Relaxed structures from a DFT study of S at the coincidence interface of Ir(111) with O-terminated α-quartz SiO2(0001)

They can include metastable forms and reference structures, such as a clean host or a free molecule. Learned potentials proposed many of the starting structures, and made any amorphous part.

A periodic cell (Ir78O48SSi20), relaxed in r2SCAN with the first 25 atoms held:
147
Lattice="9.5154 2.3545 0 -6.7967 7.0634 0 0.8996 0.0481 23.8872" pbc="T T T"
Ir -0.681 1.996 0.01
Ir 1.991 2.03 0.013
Ir 4.711 2.02 0.024
Ir 7.373 2.006 0.012
Ir -2.09 4.313 0.049
Ir -0.788 6.667 0.036
Ir 4.712 6.738 0.035
Ir 0.621 4.396 0.058
Si 3.661 5.939 20.969
Si 1.976 1.242 21.064
Si 6.921 3.018 21.11
Si -1.114 5.531 21.125
O 3.867 4.544 21.793
O -5.101 6.904 21.824
O 6.925 4.425 21.892
O 2.847 6.952 21.947
O -1.066 4.178 21.991
O 1.692 2.418 22.22
O -1.355 6.789 22.16
O 6.952 1.861 22.285
Ir 4.201 4.455 23.779
Ir -5.232 6.776 23.821
Ir 6.935 4.45 23.862
Ir -2.529 6.747 23.866
Ir 2.864 6.812 23.873
Ir 3.333 1.249 2.131
Ir 4.682 3.61 2.111
Ir 7.419 3.603 2.117
Ir -4.82 5.966 2.129
Ir 0.619 5.965 2.121
Ir 3.322 5.954 2.144
Ir 1.987 8.315 2.113
Ir 0.624 1.229 2.187
Ir -0.739 3.586 2.198
Ir 2.001 3.602 2.178
Ir -2.113 5.926 2.204
Ir 6.036 5.936 2.17
Ir -0.745 8.3 2.228
Ir -2.115 2.797 4.359
Ir 0.618 2.795 4.389
Ir 3.331 2.791 4.359
Ir 6.044 2.797 4.383
Ir 8.768 2.802 4.356
Ir 4.683 5.145 4.378
Ir -3.471 5.165 4.382
Ir -0.755 5.151 4.373
Ir 1.975 5.152 4.373
Ir -4.834 7.501 4.367
Ir -2.108 7.512 4.405
Ir 0.611 7.508 4.37
Ir 3.329 7.498 4.384
Ir -0.754 2.011 6.603
Ir 1.972 2.015 6.607
Ir 4.677 2.015 6.607
Ir 7.393 2.018 6.61
Ir -2.121 4.359 6.607
Ir 0.616 4.378 6.573
Ir 3.332 4.374 6.599
Ir 6.03 4.368 6.587
Ir -6.19 6.718 6.579
Ir -3.47 6.716 6.618
Ir -0.757 6.727 6.595
Ir 1.95 6.723 6.573
Ir 4.685 6.723 6.599
Ir 0.606 1.231 8.759
Ir -0.755 3.592 8.751
Ir 4.657 3.557 8.793
Ir 7.4 3.576 8.797
Ir -4.844 5.925 8.784
Ir -2.133 5.944 8.84
Ir 0.598 5.932 8.806
Ir 3.291 5.912 8.812
Ir 6.064 5.925 8.836
Ir 1.932 8.266 8.777
Ir 3.309 1.214 8.877
Ir 1.958 3.574 8.853
Ir -0.772 8.272 8.862
Ir 8.785 2.73 10.899
Ir 0.563 2.817 10.942
Ir -0.8 5.148 10.925
Ir 3.297 7.466 10.903
Ir 1.889 0.453 10.967
Ir 3.293 2.78 11.023
Ir 6.083 2.753 10.986
Ir 1.955 5.138 11.014
Ir -3.522 5.191 10.987
Ir 4.613 5.181 10.974
Ir -2.112 7.513 11.041
Ir 0.592 7.484 11.037
Ir -2.053 2.817 11.081
S 5.929 4.484 12.575
O 0.353 0.184 12.67
O -0.562 2.664 12.739
O -3.949 5.355 12.911
O 3.368 2.795 12.988
O 1.745 5.044 12.964
O 0.674 7.45 13.02
O -2.063 7.613 13
Si -0.199 1.358 13.692
Si 0.842 6.061 13.844
Si 4.295 1.828 13.896
O 6.343 5.309 13.895
Si 5.584 6.79 14.202
O -0.573 5.357 14.271
O 5.519 2.686 14.537
O 0.99 1.817 14.648
O 8.088 3.137 14.553
O 4.132 6.329 14.678
O 3.509 1.288 15.195
O -3.027 5.104 15.332
O 1.599 6.341 15.255
Si 6.791 2.901 15.5
Si -1.433 5.173 15.629
Si 2.014 1.267 15.76
Si 3.062 6.003 15.835
O -5.138 6.811 16.152
O 3.111 4.463 16.334
O 6.933 1.601 16.43
O -1.121 3.766 16.369
O 6.613 4.17 16.491
O -1.193 6.387 16.634
O 1.876 2.218 17.05
O 3.394 6.943 17.095
Si -2.07 2.896 17.36
Si -0.525 7.6 17.44
Si 3.9 8.411 17.497
Si 2.458 3.628 17.57
O 2.682 9.265 18.089
O 1.235 4.478 18.209
O 6.379 6.14 18.175
O 5.076 1.156 18.333
O -1.106 2.211 18.437
O 0.689 7.065 18.351
O -4.444 5.977 18.608
O 3.594 3.315 18.666
Si 9.174 3.36 19.148
Si 1.248 5.793 19.156
Si -3.555 4.831 19.334
Si 4.425 2.158 19.418
O 2.782 5.93 19.621
O 0.997 1.567 19.835
O -2.236 5.514 19.968
O 5.639 2.872 20.182
O 8.25 2.715 20.284
O 3.484 1.382 20.484
O 0.342 5.654 20.469
O 5.127 6.482 20.521

A periodic cell (Ir78O48SSi20), relaxed in r2SCAN with the first 25 atoms held:
147
Lattice="9.5154 2.3545 0 -6.7967 7.0634 0 0.8996 0.0481 23.8872" pbc="T T T"
Ir -0.681 1.996 0.01
Ir 1.991 2.03 0.013
Ir 4.711 2.02 0.024
Ir 7.373 2.006 0.012
Ir -2.09 4.313 0.049
Ir -0.788 6.667 0.036
Ir 4.712 6.738 0.035
Ir 0.621 4.396 0.058
Si 3.661 5.939 20.969
Si 1.976 1.242 21.064
Si 6.921 3.018 21.11
Si -1.114 5.531 21.125
O 3.867 4.544 21.793
O -5.101 6.904 21.824
O 6.925 4.425 21.892
O 2.847 6.952 21.947
O -1.066 4.178 21.991
O 1.692 2.418 22.22
O -1.355 6.789 22.16
O 6.952 1.861 22.285
Ir 4.201 4.455 23.779
Ir -5.232 6.776 23.821
Ir 6.935 4.45 23.862
Ir -2.529 6.747 23.866
Ir 2.864 6.812 23.873
Ir 3.338 1.257 2.137
Ir 4.686 3.609 2.113
Ir 7.422 3.607 2.116
Ir -4.814 5.968 2.135
Ir 0.626 5.969 2.123
Ir 3.329 5.959 2.15
Ir 1.993 8.319 2.115
Ir 0.628 1.231 2.189
Ir -0.735 3.587 2.199
Ir 2.005 3.607 2.178
Ir -2.106 5.93 2.209
Ir 6.043 5.94 2.174
Ir -0.737 8.305 2.229
Ir -2.1 2.802 4.366
Ir 0.629 2.804 4.392
Ir 3.34 2.804 4.369
Ir 6.056 2.799 4.392
Ir 8.779 2.806 4.361
Ir -3.457 5.168 4.389
Ir -0.741 5.154 4.379
Ir 1.984 5.161 4.376
Ir 4.693 5.152 4.381
Ir -4.824 7.507 4.368
Ir -2.095 7.515 4.406
Ir 0.625 7.511 4.373
Ir 3.342 7.503 4.394
Ir -0.741 2.023 6.61
Ir 1.982 2.021 6.611
Ir 4.697 2.029 6.603
Ir 7.414 2.026 6.606
Ir -2.099 4.364 6.624
Ir 0.624 4.375 6.6
Ir 3.342 4.363 6.595
Ir 6.047 4.378 6.585
Ir -6.177 6.73 6.587
Ir -3.454 6.726 6.617
Ir -0.733 6.738 6.603
Ir 1.981 6.717 6.6
Ir 4.697 6.725 6.61
Ir 0.612 1.239 8.796
Ir 3.331 1.246 8.85
Ir -0.763 3.576 8.825
Ir 4.672 3.577 8.82
Ir 7.411 3.589 8.791
Ir -4.839 5.949 8.759
Ir 0.638 5.941 8.819
Ir 6.083 5.939 8.829
Ir -2.099 5.967 8.818
Ir -0.745 8.276 8.847
Ir 1.955 8.283 8.79
Ir 1.964 3.58 8.877
Ir 3.341 5.907 8.858
Ir 6.074 2.803 10.928
Ir 8.751 2.775 10.912
Ir -3.439 5.195 10.929
Ir -0.752 5.183 10.929
Ir 1.967 0.426 10.999
Ir 0.576 2.816 10.999
Ir 3.329 2.809 11.013
Ir 2.007 5.158 11.012
Ir 4.752 5.168 10.992
Ir -2.081 7.546 11.038
Ir 0.618 7.493 11.029
Ir 3.358 7.511 10.976
Ir -2.098 2.861 11.185
O -0.612 2.806 12.813
O 6.031 5.192 12.844
O 9.002 2.559 12.886
O -3.901 5.407 12.943
S -5.489 6.271 12.862
O 3.433 2.882 12.957
O 1.967 5.113 12.958
O 0.604 7.38 13
O -2.055 7.658 13.009
Si -0.396 1.53 13.829
Si 4.372 1.926 13.861
Si 1.037 6.082 13.859
Si 5.743 6.404 13.906
O 5.633 2.801 14.405
O -0.197 5.197 14.44
O 1.054 1.696 14.489
O 4.402 6.048 14.683
O -2.677 4.574 14.928
O 8.074 3.563 14.991
O 3.577 1.458 15.193
O 1.89 6.563 15.153
Si 6.679 3.023 15.609
Si -1.278 5.006 15.612
Si 2.061 1.3 15.69
Si 3.25 6.006 15.815
O -4.966 6.837 16.156
O 6.771 1.643 16.432
O 3.062 4.497 16.353
O -1.324 6.356 16.497
O -1.05 3.719 16.568
O 6.369 4.25 16.633
O 1.794 2.26 16.951
O 3.608 6.961 17.053
Si -0.605 7.523 17.37
Si 7.37 5.25 17.451
Si 3.979 8.462 17.484
Si 2.442 3.605 17.559
O 2.699 9.28 18.02
O 6.36 6.245 18.197
O 0.672 6.942 18.177
O 1.243 4.393 18.297
O -1.732 8.086 18.381
O -1.258 2.118 18.531
O 3.622 3.223 18.584
O -4.455 6.068 18.685
Si 1.244 5.776 19.134
Si 9.152 3.306 19.156
Si 4.442 2.107 19.405
Si -3.577 4.896 19.376
O 2.778 5.95 19.61
O 0.978 1.538 19.83
O -2.25 5.551 19.997
O 5.654 2.854 20.151
O 8.261 2.633 20.308
O 0.325 5.715 20.443
O 3.483 1.394 20.496
O 5.122 6.501 20.543

A periodic cell (Ir77O48SSi20), relaxed in r2SCAN with the first 25 atoms held:
146
Lattice="9.5154 2.3545 0 -6.7967 7.0634 0 0.8996 0.0481 23.8872" pbc="T T T"
Ir -0.681 1.996 0.01
Ir 1.991 2.03 0.013
Ir 4.711 2.02 0.024
Ir 7.373 2.006 0.012
Ir -2.09 4.313 0.049
Ir -0.788 6.667 0.036
Ir 4.712 6.738 0.035
Ir 0.621 4.396 0.058
Si 3.661 5.939 20.969
Si 1.976 1.242 21.064
Si 6.921 3.018 21.11
Si -1.114 5.531 21.125
O 3.867 4.544 21.793
O -5.101 6.904 21.824
O 6.925 4.425 21.892
O 2.847 6.952 21.947
O -1.066 4.178 21.991
O 1.692 2.418 22.22
O -1.355 6.789 22.16
O 6.952 1.861 22.285
Ir 4.201 4.455 23.779
Ir -5.232 6.776 23.821
Ir 6.935 4.45 23.862
Ir -2.529 6.747 23.866
Ir 2.864 6.812 23.873
Ir 3.328 1.266 2.142
Ir 4.678 3.617 2.118
Ir 7.41 3.611 2.119
Ir -4.824 5.974 2.14
Ir 0.616 5.977 2.128
Ir 1.976 8.324 2.117
Ir 0.615 1.239 2.191
Ir -0.746 3.596 2.203
Ir 1.995 3.615 2.182
Ir -2.117 5.939 2.212
Ir 3.319 5.966 2.16
Ir 6.029 5.95 2.176
Ir -0.754 8.311 2.236
Ir 1.945 0.46 4.373
Ir -2.128 2.821 4.366
Ir 0.603 2.82 4.402
Ir 3.313 2.819 4.374
Ir 6.034 2.814 4.401
Ir 8.753 2.825 4.362
Ir -3.492 5.184 4.395
Ir -0.769 5.166 4.389
Ir 1.958 5.178 4.385
Ir 4.662 5.17 4.391
Ir -2.129 7.528 4.424
Ir 0.602 7.521 4.383
Ir 3.31 7.519 4.409
Ir 1.945 2.048 6.623
Ir -0.781 2.053 6.625
Ir 4.657 2.068 6.609
Ir 7.37 2.061 6.599
Ir -2.143 4.398 6.621
Ir 0.588 4.41 6.613
Ir 3.3 4.401 6.627
Ir 6 4.416 6.586
Ir -6.218 6.75 6.596
Ir 1.943 6.745 6.638
Ir -3.483 6.765 6.615
Ir -0.766 6.772 6.605
Ir 4.652 6.756 6.643
Ir 0.57 1.268 8.797
Ir -0.804 3.615 8.837
Ir 4.628 3.619 8.837
Ir 7.364 3.634 8.803
Ir -4.87 6.014 8.801
Ir -2.15 6.001 8.831
Ir 0.563 5.988 8.839
Ir 6.006 6.016 8.814
Ir -0.804 8.316 8.849
Ir 1.897 8.346 8.796
Ir 3.273 1.277 8.887
Ir 1.912 3.606 8.891
Ir 3.277 6.02 8.955
Ir 6.059 2.806 10.936
Ir 8.684 2.834 10.923
Ir 1.853 0.545 10.972
Ir 0.456 2.82 11.038
Ir 3.317 2.829 11.044
Ir -2.196 2.885 11.02
Ir -0.85 5.177 10.965
Ir -3.54 5.277 10.958
Ir 0.544 7.545 11.042
Ir -2.141 7.563 11.046
Ir 1.809 5.102 11.053
Ir 4.763 5.133 11.089
S 3.283 6.867 11.113
O 9.906 2.437 12.526
O 6.081 5.261 12.83
O -4.027 5.458 12.839
O -0.126 2.642 12.947
O 3.433 2.868 12.999
O 1.839 5.07 13
O 0.722 7.481 12.999
O -2.102 7.637 13.009
Si 0.07 1.22 13.704
Si 5.667 6.542 13.824
Si 4.455 1.942 13.859
Si 0.96 6.119 13.856
O 5.816 2.768 14.195
O -0.415 5.377 14.278
O 1.393 1.346 14.563
O 8.361 3.08 14.629
O 4.311 6.086 14.559
O -2.821 4.67 14.957
O 1.785 6.464 15.204
O 3.849 1.549 15.313
Si 6.925 2.916 15.368
Si -1.379 5.104 15.536
Si 2.356 1.227 15.821
Si 3.236 6.01 15.757
O 6.824 1.625 16.332
O 6.705 4.232 16.302
O 3.153 4.513 16.353
O -4.571 6.798 16.389
O -1.001 3.819 16.451
O -1.349 6.404 16.492
O 1.91 2.271 16.963
O 3.611 7 16.962
Si -2.032 2.897 17.303
Si -0.598 7.573 17.324
Si 4.073 8.422 17.529
Si 2.492 3.652 17.557
O 2.791 9.288 17.984
O 6.391 6.122 18.131
O 0.649 6.993 18.186
O 1.27 4.449 18.252
O -1.723 8.179 18.321
O -1.143 2.135 18.393
O 3.63 3.303 18.645
O -4.49 5.908 18.812
Si 9.182 3.313 19.103
Si 1.239 5.816 19.119
Si 4.437 2.135 19.402
Si -3.532 4.74 19.365
O 2.773 6.002 19.61
O 0.975 1.543 19.839
O -2.22 5.45 19.969
O 8.229 2.676 20.234
O 5.634 2.849 20.192
O 0.326 5.724 20.438
O 3.477 1.377 20.469
O 5.173 6.359 20.548

A periodic cell (Ir78O48SSi20), relaxed in r2SCAN with the first 25 atoms held:
147
Lattice="9.5154 2.3545 0 -6.7967 7.0634 0 0.8996 0.0481 23.8872" pbc="T T T"
Ir -0.681 1.996 0.01
Ir 1.991 2.03 0.013
Ir 4.711 2.02 0.024
Ir 7.373 2.006 0.012
Ir -2.09 4.313 0.049
Ir -0.788 6.667 0.036
Ir 4.712 6.738 0.035
Ir 0.621 4.396 0.058
Si 3.661 5.939 20.969
Si 1.976 1.242 21.064
Si 6.921 3.018 21.11
Si -1.114 5.531 21.125
O 3.867 4.544 21.793
O -5.101 6.904 21.824
O 6.925 4.425 21.892
O 2.847 6.952 21.947
O -1.066 4.178 21.991
O 1.692 2.418 22.22
O -1.355 6.789 22.16
O 6.952 1.861 22.285
Ir 4.201 4.455 23.779
Ir -5.232 6.776 23.821
Ir 6.935 4.45 23.862
Ir -2.529 6.747 23.866
Ir 2.864 6.812 23.873
Ir 3.33 1.249 2.133
Ir 4.68 3.61 2.112
Ir 7.417 3.604 2.117
Ir -4.822 5.968 2.131
Ir 0.616 5.964 2.123
Ir 3.323 5.954 2.141
Ir 1.985 8.316 2.112
Ir 0.62 1.231 2.19
Ir -0.742 3.589 2.202
Ir 1.996 3.601 2.181
Ir -2.116 5.926 2.204
Ir 6.035 5.936 2.171
Ir -0.749 8.302 2.226
Ir -2.121 2.797 4.358
Ir 0.612 2.798 4.395
Ir 3.325 2.792 4.363
Ir 6.039 2.795 4.385
Ir 8.761 2.8 4.359
Ir 4.676 5.145 4.378
Ir -3.477 5.166 4.383
Ir -0.758 5.155 4.381
Ir 1.972 5.155 4.37
Ir -4.839 7.502 4.367
Ir -2.113 7.513 4.403
Ir 0.606 7.505 4.369
Ir 3.32 7.499 4.38
Ir -0.764 2.011 6.604
Ir 1.963 2.012 6.609
Ir 4.669 2.017 6.614
Ir 7.383 2.019 6.608
Ir -2.13 4.359 6.601
Ir 0.594 4.37 6.6
Ir 3.321 4.37 6.6
Ir 6.021 4.369 6.582
Ir -6.2 6.718 6.58
Ir -3.478 6.716 6.618
Ir -0.767 6.725 6.591
Ir 1.935 6.723 6.575
Ir 4.674 6.723 6.592
Ir 0.593 1.225 8.761
Ir -0.771 3.588 8.762
Ir 4.647 3.558 8.798
Ir 7.382 3.569 8.805
Ir -4.856 5.923 8.779
Ir -2.144 5.947 8.839
Ir 0.584 5.944 8.815
Ir 3.267 5.92 8.799
Ir 6.037 5.927 8.829
Ir 1.912 8.269 8.787
Ir 3.302 1.212 8.877
Ir 1.948 3.568 8.861
Ir -0.785 8.281 8.879
Ir 8.756 2.74 10.902
Ir -0.806 5.148 10.927
Ir 4.634 5.171 10.945
Ir 3.29 7.461 10.905
Ir 1.875 0.446 10.963
Ir 3.269 2.747 11.036
Ir -2.064 2.829 10.961
Ir 0.546 2.81 10.96
Ir 6.061 2.853 11.047
Ir 1.934 5.133 11.003
Ir -3.532 5.161 10.985
Ir -2.125 7.497 11.037
Ir 0.583 7.499 11.046
O 9.855 2.513 12.668
O -0.608 2.612 12.718
S 5.353 4.226 12.791
O -4.035 5.312 12.898
O 3.285 2.644 13.017
O 1.792 5.027 12.951
O 0.634 7.401 13.021
O -2.085 7.5 12.99
O 6.38 5.238 13.592
Si -0.304 1.3 13.678
Si 0.86 6.015 13.835
Si 4.187 1.643 13.934
Si 5.621 6.651 14.119
O -0.519 5.253 14.276
O 7.935 3.021 14.427
O 5.382 2.419 14.728
O 4.212 6.113 14.666
O 0.785 1.752 14.757
O 3.294 1.01 15.108
O 1.656 6.32 15.217
O -2.989 4.956 15.256
Si 6.737 2.817 15.502
Si -1.418 5.129 15.619
Si 1.849 1.108 15.779
Si 3.084 5.828 15.781
O 2.995 4.275 16.234
O -5.399 6.677 16.175
O 6.587 4.205 16.342
O -1.091 3.795 16.478
O -1.221 6.451 16.499
O 7.027 1.635 16.555
O 1.901 2.032 17.092
O 3.463 6.674 17.088
Si 7.576 5.052 17.321
Si -0.485 7.54 17.428
Si 2.454 3.476 17.547
Si 3.999 8.125 17.504
O -0.862 1.692 17.955
O 0.722 6.872 18.245
O 1.263 4.303 18.271
O -4.099 5.622 18.251
O -1.631 8.117 18.407
O 6.7 5.708 18.506
O 2.972 8.802 18.521
O 3.674 3.225 18.568
Si 9.281 3.138 19.113
Si 1.264 5.667 19.15
Si -3.411 4.623 19.316
Si 4.46 2.101 19.411
O 2.785 5.839 19.629
O 0.971 1.561 19.847
O -2.217 5.485 19.968
O 8.202 2.753 20.221
O 5.611 2.858 20.223
O 3.471 1.356 20.457
O 0.344 5.64 20.463
O 5.107 6.505 20.487

A periodic cell (Ir78O48SSi20), relaxed in r2SCAN with the first 25 atoms held:
147
Lattice="9.5154 2.3545 0 -6.7967 7.0634 0 0.8996 0.0481 23.8872" pbc="T T T"
Ir -0.681 1.996 0.01
Ir 1.991 2.03 0.013
Ir 4.711 2.02 0.024
Ir 7.373 2.006 0.012
Ir -2.09 4.313 0.049
Ir -0.788 6.667 0.036
Ir 4.712 6.738 0.035
Ir 0.621 4.396 0.058
Si 3.661 5.939 20.969
Si 1.976 1.242 21.064
Si 6.921 3.018 21.11
Si -1.114 5.531 21.125
O 3.867 4.544 21.793
O -5.101 6.904 21.824
O 6.925 4.425 21.892
O 2.847 6.952 21.947
O -1.066 4.178 21.991
O 1.692 2.418 22.22
O -1.355 6.789 22.16
O 6.952 1.861 22.285
Ir 4.201 4.455 23.779
Ir -5.232 6.776 23.821
Ir 6.935 4.45 23.862
Ir -2.529 6.747 23.866
Ir 2.864 6.812 23.873
Ir 3.342 1.251 2.134
Ir 4.694 3.606 2.121
Ir 7.432 3.606 2.113
Ir -4.811 5.966 2.132
Ir 0.632 5.967 2.122
Ir 1.993 8.319 2.111
Ir 0.638 1.228 2.193
Ir -0.726 3.583 2.196
Ir 2.012 3.606 2.18
Ir -2.101 5.928 2.208
Ir 6.053 5.938 2.169
Ir 3.337 5.958 2.152
Ir -0.731 8.3 2.222
Ir -2.09 2.799 4.356
Ir 0.641 2.801 4.393
Ir 3.357 2.8 4.364
Ir 6.073 2.796 4.383
Ir 8.791 2.802 4.365
Ir -0.726 5.149 4.376
Ir 4.705 5.146 4.382
Ir -3.447 5.162 4.38
Ir 1.999 5.158 4.373
Ir -4.805 7.501 4.371
Ir -2.074 7.511 4.403
Ir 0.638 7.503 4.369
Ir 3.346 7.497 4.396
Ir -0.715 2.009 6.618
Ir 2.002 2.019 6.598
Ir 4.714 2.013 6.609
Ir 7.436 2.016 6.601
Ir -2.075 4.365 6.608
Ir 0.639 4.373 6.601
Ir 3.363 4.371 6.611
Ir 6.077 4.37 6.581
Ir -6.157 6.708 6.577
Ir -3.441 6.727 6.597
Ir -0.707 6.733 6.604
Ir 1.991 6.718 6.605
Ir 4.723 6.724 6.598
Ir 0.646 1.212 8.78
Ir 3.387 1.242 8.823
Ir -0.719 3.573 8.807
Ir 2.024 3.602 8.828
Ir 4.717 3.576 8.802
Ir 7.458 3.577 8.8
Ir -4.791 5.947 8.755
Ir 0.65 5.93 8.85
Ir 6.087 5.955 8.766
Ir -2.054 5.942 8.852
Ir 3.369 5.919 8.856
Ir -0.705 8.255 8.851
Ir 2.002 8.261 8.858
Ir 1.998 0.477 10.904
Ir 6.105 2.792 10.92
Ir 8.816 2.793 10.948
Ir -3.466 5.224 10.94
Ir -2.148 2.797 10.972
Ir 0.657 2.752 10.96
Ir 3.398 2.812 11.006
Ir 2.052 5.194 11.023
Ir 4.78 5.155 10.974
Ir -2.053 7.512 11.039
Ir 0.636 7.498 11.039
Ir 3.432 7.527 10.978
Ir -0.751 5.06 11.074
O 5.973 5.275 12.744
O 4.885 7.66 12.736
S 0.051 3.703 12.835
O 9.012 2.574 12.866
O 3.493 2.89 12.963
O 2.019 5.264 12.995
O 0.617 7.481 13.006
O -2.077 7.621 13.007
O -0.984 2.735 13.659
Si 5.598 6.557 13.738
Si 4.438 1.92 13.85
Si 1.129 6.269 13.936
Si -0.382 1.225 14.084
O 5.766 2.736 14.343
O 1.153 1.455 14.482
O -2.672 4.954 14.452
O -0.093 5.518 14.728
O 4.615 5.972 14.861
O 2.123 6.762 15.107
O 3.675 1.49 15.217
O 8.256 3.037 15.295
Si -1.452 5.129 15.513
Si 2.173 1.22 15.708
Si 6.693 2.831 15.668
Si 3.351 6.03 15.857
O -4.803 6.775 16.241
O -1.347 3.723 16.313
O 2.977 4.542 16.362
O -0.24 8.52 16.462
O 6.37 4.107 16.619
O -1.641 6.279 16.636
O 1.807 2.237 16.901
O 3.674 6.93 17.145
Si 7.315 5.199 17.373
Si -0.75 7.367 17.448
Si 2.443 3.57 17.546
Si 4.044 8.437 17.539
O 2.748 9.256 18.029
O 0.598 6.757 18.11
O 6.318 6.126 18.228
O -1.14 2.158 18.365
O 1.251 4.27 18.381
O 3.667 3.164 18.513
O -1.727 7.98 18.561
O -4.414 6.043 18.756
Si 9.173 3.336 19.102
Si 1.236 5.694 19.145
Si 4.446 2.104 19.442
Si -3.557 4.829 19.387
O 2.771 5.926 19.61
O 0.99 1.539 19.822
O -2.21 5.475 19.968
O 8.231 2.701 20.239
O 5.638 2.892 20.168
O 3.485 1.433 20.549
O 0.34 5.719 20.473
O 5.134 6.48 20.575

A periodic cell (Ir78O48SSi20), relaxed in r2SCAN with the first 25 atoms held:
147
Lattice="9.5154 2.3545 0 -6.7967 7.0634 0 0.8996 0.0481 23.8872" pbc="T T T"
Ir -0.681 1.996 0.01
Ir 1.991 2.03 0.013
Ir 4.711 2.02 0.024
Ir 7.373 2.006 0.012
Ir -2.09 4.313 0.049
Ir -0.788 6.667 0.036
Ir 4.712 6.738 0.035
Ir 0.621 4.396 0.058
Si 3.661 5.939 20.969
Si 1.976 1.242 21.064
Si 6.921 3.018 21.11
Si -1.114 5.531 21.125
O 3.867 4.544 21.793
O -5.101 6.904 21.824
O 6.925 4.425 21.892
O 2.847 6.952 21.947
O -1.066 4.178 21.991
O 1.692 2.418 22.22
O -1.355 6.789 22.16
O 6.952 1.861 22.285
Ir 4.201 4.455 23.779
Ir -5.232 6.776 23.821
Ir 6.935 4.45 23.862
Ir -2.529 6.747 23.866
Ir 2.864 6.812 23.873
Ir 3.352 1.25 2.136
Ir 4.701 3.607 2.118
Ir 7.439 3.606 2.113
Ir -4.8 5.967 2.133
Ir 0.638 5.968 2.127
Ir 3.347 5.958 2.145
Ir 2.01 8.319 2.112
Ir 0.645 1.229 2.192
Ir -0.72 3.586 2.197
Ir 2.021 3.607 2.178
Ir -2.091 5.931 2.211
Ir 6.062 5.935 2.18
Ir -0.718 8.305 2.232
Ir -2.066 2.796 4.363
Ir 0.666 2.801 4.389
Ir 3.374 2.801 4.364
Ir 6.09 2.798 4.397
Ir 8.813 2.799 4.365
Ir 4.724 5.147 4.388
Ir -3.426 5.164 4.39
Ir -0.704 5.152 4.375
Ir 2.022 5.158 4.376
Ir -4.789 7.503 4.371
Ir -2.06 7.515 4.407
Ir 0.66 7.505 4.378
Ir 3.373 7.498 4.39
Ir -0.702 2.023 6.592
Ir 2.033 2.019 6.607
Ir 4.741 2.022 6.611
Ir 7.473 2.023 6.607
Ir -2.055 4.364 6.613
Ir 0.668 4.37 6.604
Ir 3.394 4.371 6.62
Ir 6.098 4.369 6.586
Ir -6.123 6.724 6.596
Ir -3.406 6.72 6.618
Ir -0.685 6.732 6.609
Ir 2.03 6.716 6.599
Ir 4.745 6.722 6.609
Ir 0.685 1.231 8.805
Ir 3.415 1.251 8.831
Ir -0.667 3.589 8.777
Ir 4.751 3.588 8.841
Ir 7.497 3.587 8.804
Ir -4.75 5.937 8.769
Ir 0.713 5.939 8.82
Ir 6.149 5.934 8.844
Ir -2.017 5.973 8.804
Ir -0.66 8.285 8.839
Ir 2.048 8.27 8.822
Ir 2.036 3.569 8.881
Ir 3.417 5.907 8.876
Ir 8.865 2.745 10.928
Ir 6.162 2.82 10.936
Ir -0.675 5.153 10.932
Ir 2.025 0.424 10.989
Ir -1.972 2.818 11.01
Ir 0.65 2.791 11.015
Ir 3.418 2.819 11.017
Ir 2.051 5.135 11.021
Ir -3.332 5.197 10.991
Ir 4.869 5.182 11.026
Ir 0.696 7.488 11.016
Ir 3.428 7.469 10.967
Ir -1.961 7.572 11.027
O 9.038 2.475 12.845
O -0.673 2.73 12.807
S -4.053 6.412 12.809
O 3.456 2.868 12.958
O 1.977 5.102 12.971
O 5.406 5.252 12.951
O 0.673 7.385 12.969
O -1.924 7.729 13.019
O 4.326 7.663 13.37
Si -0.399 1.418 13.791
Si 1.008 6.065 13.845
Si 4.395 1.956 13.902
Si 5.264 6.399 14.052
O -0.324 5.25 14.318
O 1.06 1.616 14.449
O 5.641 2.808 14.475
O -2.898 4.749 14.611
O 8.108 3.45 15.002
O 3.553 1.466 15.202
O 1.829 6.526 15.159
O 4.426 5.816 15.256
Si -1.5 5.045 15.408
Si 2.03 1.244 15.68
Si 6.727 2.932 15.659
Si 3.051 5.988 16.058
O -4.967 6.772 16.161
O -1.298 3.729 16.336
O -1.486 6.344 16.387
O -0.014 8.576 16.427
O 2.715 4.526 16.596
O 6.418 4.096 16.746
O 1.694 2.162 16.964
O 3.34 7.047 17.222
Si -0.644 7.384 17.321
Si 7.318 5.268 17.418
Si 3.908 8.51 17.521
Si 2.298 3.454 17.711
O 9.47 2.367 17.988
O 0.605 6.641 18.047
O 6.279 6.259 18.141
O -1.668 7.975 18.428
O -1.193 2.317 18.524
O 3.608 3.063 18.555
O 1.149 4.135 18.619
O -4.501 6.088 18.708
Si 9.144 3.44 19.137
Si 1.21 5.652 19.179
Si 4.469 2.012 19.415
Si -3.599 4.902 19.354
O 2.752 5.878 19.621
O 0.994 1.574 19.836
O -2.239 5.501 19.975
O 5.646 2.817 20.161
O 8.248 2.724 20.262
O 3.497 1.332 20.519
O 0.324 5.818 20.497
O 5.112 6.502 20.526
